Relaxed structures: P21/c La2Si2O7(011) on Pna21 ZnSiN2(010)

1 cell of La2Si2O7(011) on 3 of ZnSiN2(010), with [100] along [100]; the film is strained by −3.5% and −4.7% in the plane and +3.5% along its normal. The learned potential PET-MAD placed the film on the substrate, for up to three pairs of terminations. DFT then relaxed up to 6 Å on each side of the interface, with the rest of the substrate held and the rest of the film rigid, and the same atoms of each slab alone.

The strained slab of P21/c La2Si2O7(011) alone (24 La, 84 O and 24 Si atoms), relaxed in r2SCAN+rVV10:
132
Lattice="0 5.2289 0 -15.0559 0 0 0 0 35.84" pbc="T T F"
La -12.782 1.497 6.869
La -3.233 1.496 7.054
O -11.091 2.978 7.127
O -10.82 0.369 7.208
O -3.692 4.311 7.289
O -13.923 4.887 7.508
O -5.101 1.753 7.942
Si -10.864 4.244 8.105
La -8.937 1.686 8.27
O -1.88 2.847 8.402
O -1.873 0.304 8.516
O -13.763 2.482 8.617
Si -2.756 4.185 8.608
O -9.46 4.036 8.841
Si -13.616 4.091 8.9
O -7.118 0.394 8.995
Si -6.091 1.625 9.201
O -12.039 4.404 9.229
O -7.091 2.884 9.301
La -0.561 1.577 9.974
O -3.393 4.158 10.146
O -14.5 4.502 10.177
O -9.33 1.353 10.439
O -5.213 1.501 10.575
La -8.141 4.265 10.908
O -11.669 1.764 11.484
O -1.515 2.958 11.642
Si -2.586 4.167 11.572
O -1.695 0.28 11.81
Si -10.086 1.6 11.837
O -14.268 1.806 11.938
Si -5.805 1.581 12.07
O -6.841 0.37 12.429
O -6.627 2.925 12.471
Si -12.82 1.72 12.602
O -9.534 2.924 12.583
La -14.664 4.279 12.616
O -9.741 0.354 12.804
O -3.372 3.929 12.965
O -4.637 1.348 13.135
O -12.795 0.405 13.513
O -12.749 2.933 13.673
La -2.423 1.675 13.808
La -5.286 4.313 14.064
La -8.059 1.643 14.24
La -10.925 4.277 14.495
O -0.601 3.013 14.633
O -0.553 0.312 14.781
O -8.709 4.595 15.166
O -9.976 2.015 15.334
O -3.605 0.367 15.498
La -13.741 1.666 15.69
O -3.802 3.038 15.724
Si -0.539 4.224 15.724
O -6.719 3.026 15.834
O -6.524 0.352 15.898
Si -7.545 4.362 16.245
O -11.691 0.419 16.422
O -14.203 4.039 16.486
Si -3.285 4.364 16.491
Si -10.801 1.744 16.683
O -11.815 2.991 16.75
O -1.706 4.222 16.835
La -5.133 1.685 17.347
O -8.051 4.377 17.786
O -4.093 4.636 17.851
O -13.876 1.337 17.985
O -9.923 1.601 18.049
La -12.835 4.295 18.486
O -1.205 1.767 19.002
O -6.155 2.987 19.084
Si -7.17 4.233 19.15
Si -14.683 1.614 19.345
O -3.765 1.943 19.343
O -6.282 0.329 19.413
Si -10.425 1.617 19.591
O -11.45 0.4 19.937
O -11.25 2.953 20.004
Si -2.376 1.754 20.11
O -14.161 2.94 20.108
La -4.231 4.306 20.149
O -14.364 0.382 20.337
O -7.996 3.957 20.498
O -9.261 1.376 20.668
O -2.363 0.433 21.046
O -2.316 2.961 21.206
La -7.047 1.702 21.341
La -9.91 4.341 21.596
La -12.682 1.671 21.773
La -0.493 4.304 22.028
O -5.225 3.041 22.166
O -5.177 0.34 22.314
O -13.333 4.623 22.699
O -14.599 2.043 22.867
O -8.229 0.395 23.031
La -3.309 1.694 23.223
O -8.426 3.065 23.257
Si -5.163 4.251 23.257
O -11.147 0.38 23.431
O -11.342 3.054 23.366
Si -12.173 4.39 23.768
O -3.72 4.165 23.918
O -1.224 0.469 24.012
Si -7.896 4.387 24.015
O -1.388 3.023 24.199
Si -0.329 1.806 24.262
O -6.313 4.229 24.365
La -9.849 1.713 24.951
O -12.775 4.464 25.252
O -8.65 4.628 25.413
O -3.471 1.469 25.628
O -14.582 1.787 25.683
La -2.344 4.41 25.882
O -5.95 1.665 26.509
O -10.902 3.093 26.538
Si -11.902 4.354 26.628
O -10.872 0.354 26.828
Si -4.371 1.882 26.889
O -8.515 1.963 26.985
Si -0.15 1.8 27.228
O -4.174 3.473 27.226
O -1.078 0.482 27.341
O -0.967 3.175 27.419
La -9.064 4.277 27.584
Si -7.09 1.728 27.674
O -12.918 4.232 27.86
O -4.116 1.042 28.259
O -7.104 0.322 28.482
O -14.273 1.631 28.543
O -6.844 2.938 28.717
La -14.739 4.529 28.82
La -5.179 4.435 28.985

The interface (24 La, 72 N, 84 O, 60 Si and 36 Zn atoms), relaxed in r2SCAN+rVV10:
276
Lattice="0 5.2289 0 -15.0559 0 0 0 0 56" pbc="T T F"
N -14.305 2.886 7.5
N -9.287 2.886 7.5
N -4.268 2.886 7.5
Zn -10.141 4.562 7.812
Zn -5.123 4.562 7.812
Zn -0.104 4.562 7.812
N -12.053 4.673 7.884
N -7.034 4.673 7.884
N -2.015 4.673 7.884
Si -12.77 3.154 7.984
Si -7.751 3.154 7.984
Si -2.733 3.154 7.984
N -12.053 2.047 9.071
N -7.035 2.047 9.071
N -2.016 2.047 9.071
Si -12.558 0.385 9.242
Si -7.54 0.385 9.242
Si -2.521 0.385 9.242
Zn -10.044 2.131 9.178
Zn -5.026 2.131 9.178
Zn -0.007 2.131 9.178
N -14.292 0.284 9.416
N -9.273 0.284 9.416
N -4.255 0.284 9.416
N -11.782 4.958 10.664
N -6.764 4.958 10.664
N -1.745 4.958 10.664
Si -10.041 4.846 10.826
Si -5.022 4.846 10.826
Si -0.004 4.846 10.826
Zn -12.55 3.071 10.852
Zn -7.531 3.071 10.852
Zn -2.512 3.071 10.852
N -14.583 3.169 10.973
N -9.564 3.169 10.973
N -4.546 3.169 10.973
N -14.578 0.561 12.216
N -9.56 0.561 12.216
N -4.541 0.561 12.216
Zn -12.547 0.439 12.391
Zn -7.528 0.439 12.391
Zn -2.51 0.439 12.391
Si -10.038 2.233 12.373
Si -5.019 2.233 12.373
Si 0 2.233 12.373
N -11.776 2.323 12.539
N -6.757 2.323 12.539
N -1.739 2.323 12.539
N -14.285 2.906 13.774
N -9.267 2.906 13.774
N -4.248 2.906 13.774
Si -12.55 2.994 13.937
Si -7.531 2.994 13.937
Si -2.513 2.994 13.937
Zn -10.037 4.792 13.933
Zn -5.018 4.792 13.933
Zn 0 4.792 13.933
N -12.071 4.665 14.105
N -7.052 4.665 14.105
N -2.033 4.665 14.105
N -12.071 2.051 15.33
N -7.052 2.051 15.33
N -2.033 2.051 15.33
Si -12.55 0.38 15.497
Si -7.531 0.38 15.497
Si -2.513 0.38 15.497
Zn -10.037 2.178 15.501
Zn -5.018 2.178 15.501
Zn 0 2.178 15.501
N -14.285 0.291 15.661
N -9.267 0.291 15.661
N -4.248 0.291 15.661
N -11.776 4.938 16.896
N -6.757 4.938 16.896
N -1.739 4.938 16.896
Zn -12.546 3.051 17.056
Zn -7.528 3.051 17.056
Zn -2.509 3.051 17.056
Si -10.041 4.849 17.06
Si -5.022 4.849 17.06
Si -0.003 4.849 17.06
N -14.58 3.178 17.227
N -9.561 3.178 17.227
N -4.543 3.178 17.227
N -14.58 0.563 18.452
N -9.561 0.563 18.452
N -4.543 0.563 18.452
Zn -12.546 0.436 18.624
Zn -7.528 0.436 18.624
Zn -2.509 0.436 18.624
Si -10.041 2.235 18.62
Si -5.022 2.235 18.62
Si -0.003 2.235 18.62
N -11.776 2.323 18.784
N -6.757 2.323 18.784
N -1.739 2.323 18.784
N -14.284 2.902 20.014
N -9.26 2.897 20.022
N -4.251 2.914 20.022
Si -12.541 2.988 20.184
Si -7.524 3.008 20.194
Si -2.511 3.003 20.182
Zn -10.043 4.778 20.151
Zn -5.001 4.811 20.208
Zn -0.02 4.778 20.159
N -12.071 4.659 20.318
N -2.059 4.681 20.335
N -7.026 4.679 20.37
N -12.075 2.031 21.567
N -7.054 2.087 21.612
N -2.038 2.061 21.578
Zn -0.007 2.093 21.645
Si -12.538 0.351 21.74
Zn -10.039 2.131 21.733
Zn -5.026 2.19 21.713
Si -7.522 0.401 21.762
Si -2.504 0.382 21.773
N -14.278 0.232 21.886
N -9.257 0.245 21.859
N -4.251 0.326 21.964
N -11.796 4.876 23.096
N -1.696 4.897 23.091
Si -0.012 4.737 23.247
Si -10.093 4.777 23.218
N -6.754 5.033 23.218
Zn -12.537 3.042 23.316
Zn -2.587 3.112 23.309
Zn -7.563 3.162 23.388
Si -4.999 4.954 23.425
N -14.592 3.062 23.48
N -9.549 3.125 23.506
N -4.566 3.268 23.54
Si -0.408 1.903 24.388
N -9.634 0.459 24.573
Si -5.333 2.168 24.58
N -14.678 0.442 24.702
Si -10.133 2.041 24.748
N -4.586 0.693 24.814
Zn -7.681 0.633 24.868
N -1.845 2.341 24.985
N -11.743 2.452 25.028
N -6.842 2.456 25.162
Zn -12.994 1.088 25.356
Zn -3.31 1.649 26.155
O -9.413 2.36 26.353
La -10.873 4.283 26.517
La -1.267 4.274 26.476
O -8.461 5.188 26.84
O -12.58 0.48 27.206
O -3.32 3.394 27.273
O -2.338 0.817 27.525
Si -8.958 1.308 27.582
La -6.771 3.747 27.62
O -0.337 2.701 27.933
O -11.95 2.97 28.138
O -0.044 0.127 28.226
O -10.338 0.849 28.328
Si -1.08 1.347 28.399
Si -11.909 1.388 28.4
O -5.05 5.062 28.418
O -7.894 1.924 28.562
Si -4.087 3.784 28.675
O -5.138 2.567 28.902
La -13.759 3.966 29.495
O -12.538 0.97 29.801
O -1.595 1.423 29.932
O -7.372 4.372 29.912
O -3.222 3.958 30.063
La -6.215 1.253 30.48
O -9.692 3.806 31.026
Si -0.601 1.363 31.192
O -14.583 2.564 31.19
Si -8.09 3.999 31.306
O -14.783 0.012 31.382
O -12.287 3.726 31.454
Si -3.812 3.946 31.587
O -4.843 5.168 31.93
O -4.657 2.623 32.032
O -7.529 2.661 32.038
Si -10.847 3.828 32.146
La -12.694 1.269 32.177
O -7.771 5.194 32.365
O -1.402 1.619 32.526
O -2.667 4.2 32.696
O -10.825 5.143 33.074
O -10.778 2.615 33.234
La -0.453 3.874 33.369
La -3.316 1.235 33.625
La -6.088 3.905 33.801
La -8.955 1.271 34.056
O -13.687 2.535 34.194
O -13.639 0.007 34.343
O -6.739 0.953 34.727
O -8.005 3.533 34.896
O -1.635 5.181 35.059
Si -13.625 1.325 35.285
O -1.832 2.511 35.285
La -11.771 3.882 35.251
O -4.749 2.522 35.395
O -4.554 5.196 35.459
Si -5.575 1.187 35.806
O -12.233 1.509 36.047
O -9.721 5.129 35.983
Si -1.315 1.184 36.052
Si -8.831 3.804 36.244
O -9.845 2.557 36.311
O -14.792 1.326 36.396
La -3.163 3.863 36.908
O -6.08 1.171 37.347
O -2.123 0.912 37.412
O -11.906 4.212 37.546
O -7.952 3.947 37.61
La -10.864 1.254 38.047
O -4.185 2.562 38.645
O -14.291 3.781 38.563
Si -5.2 1.315 38.712
O -1.795 3.605 38.904
Si -12.713 3.934 38.906
O -4.312 5.219 38.974
Si -8.455 3.931 39.152
O -9.48 5.148 39.498
O -9.28 2.596 39.565
La -2.261 1.242 39.71
O -12.191 2.608 39.67
Si -0.406 3.794 39.671
O -12.394 5.167 39.898
O -6.026 1.591 40.059
O -7.291 4.172 40.229
O -0.393 5.115 40.607
O -0.346 2.587 40.767
La -5.077 3.846 40.902
La -7.94 1.207 41.158
La -10.712 3.877 41.334
La -13.579 1.244 41.589
O -3.255 2.507 41.727
O -3.207 5.208 41.876
O -11.363 0.925 42.26
O -12.629 3.505 42.428
O -6.258 5.153 42.592
Si -3.193 1.297 42.818
O -6.456 2.483 42.818
La -1.339 3.854 42.784
O -9.372 2.494 42.928
O -9.177 5.168 42.992
Si -10.203 1.158 43.329
O -1.75 1.383 43.48
Si -5.926 1.161 43.576
O -14.31 5.079 43.573
O -14.474 2.525 43.761
Si -13.414 3.742 43.823
O -4.343 1.319 43.927
La -7.879 3.835 44.512
O -10.805 1.084 44.813
O -6.68 0.92 44.974
O -12.612 3.761 45.245
O -1.501 4.079 45.19
La -0.373 1.139 45.443
O -8.932 2.456 46.099
O -3.98 3.883 46.07
Si -9.932 1.194 46.189
O -8.902 5.194 46.389
O -6.545 3.585 46.547
Si -2.401 3.666 46.45
O -2.204 2.076 46.787
Si -13.236 3.748 46.789
O -14.163 5.067 46.902
O -14.053 2.373 46.98
La -7.094 1.271 47.145
Si -5.12 3.82 47.235
O -10.948 1.316 47.421
O -2.146 4.506 47.82
O -5.134 5.226 48.043
O -12.302 3.917 48.104
O -4.874 2.61 48.279
La -12.769 1.019 48.381
La -3.209 1.114 48.546
